Relaxed structures from a DFT study of gaseous InMe(NCO); name: (isocyanato)(methyl)indium

They can include metastable forms and fragments. An ion may have rearranged or come apart. Learned potentials proposed many of the starting structures.

The neutral form of InMe(NCO) (2 C, 3 H, 1 In, 1 N and 1 O atoms, doublet), relaxed in ωB97X-D3(BJ):
8
pbc="F F F"
In 0.338 0.964 0.401
C 0.651 0.479 -1.707
H -0.331 0.275 -2.135
H 1.264 -0.423 -1.738
H 1.14 1.296 -2.233
O -1.403 -1.151 3.554
C -1.018 -0.852 2.485
N -0.642 -0.589 1.373

The cation of InMe(NCO) (2 C, 3 H, 1 In, 1 N and 1 O atoms, charge +1, singlet), relaxed in ωB97X-D3(BJ):
8
pbc="F F F"
In 0.157 -0.04 0.073
C 0.46 0.688 -1.844
H -0.494 0.676 -2.37
H 1.183 0.04 -2.34
H 0.844 1.705 -1.762
O -1.428 -1.316 3.633
C -0.748 -1.022 2.753
N 0.027 -0.73 1.858

The anion of InMe(NCO) (2 C, 3 H, 1 In, 1 N and 1 O atoms, charge -1, singlet), relaxed in ωB97X-D3(BJ):
8
pbc="F F F"
In 0.193 1.502 0.446
C 0.64 0.526 -1.546
H -0.277 0.077 -1.95
H 1.364 -0.286 -1.404
H 1.042 1.227 -2.288
O -1.438 -1.569 3.207
C -0.985 -1.004 2.249
N -0.539 -0.471 1.285
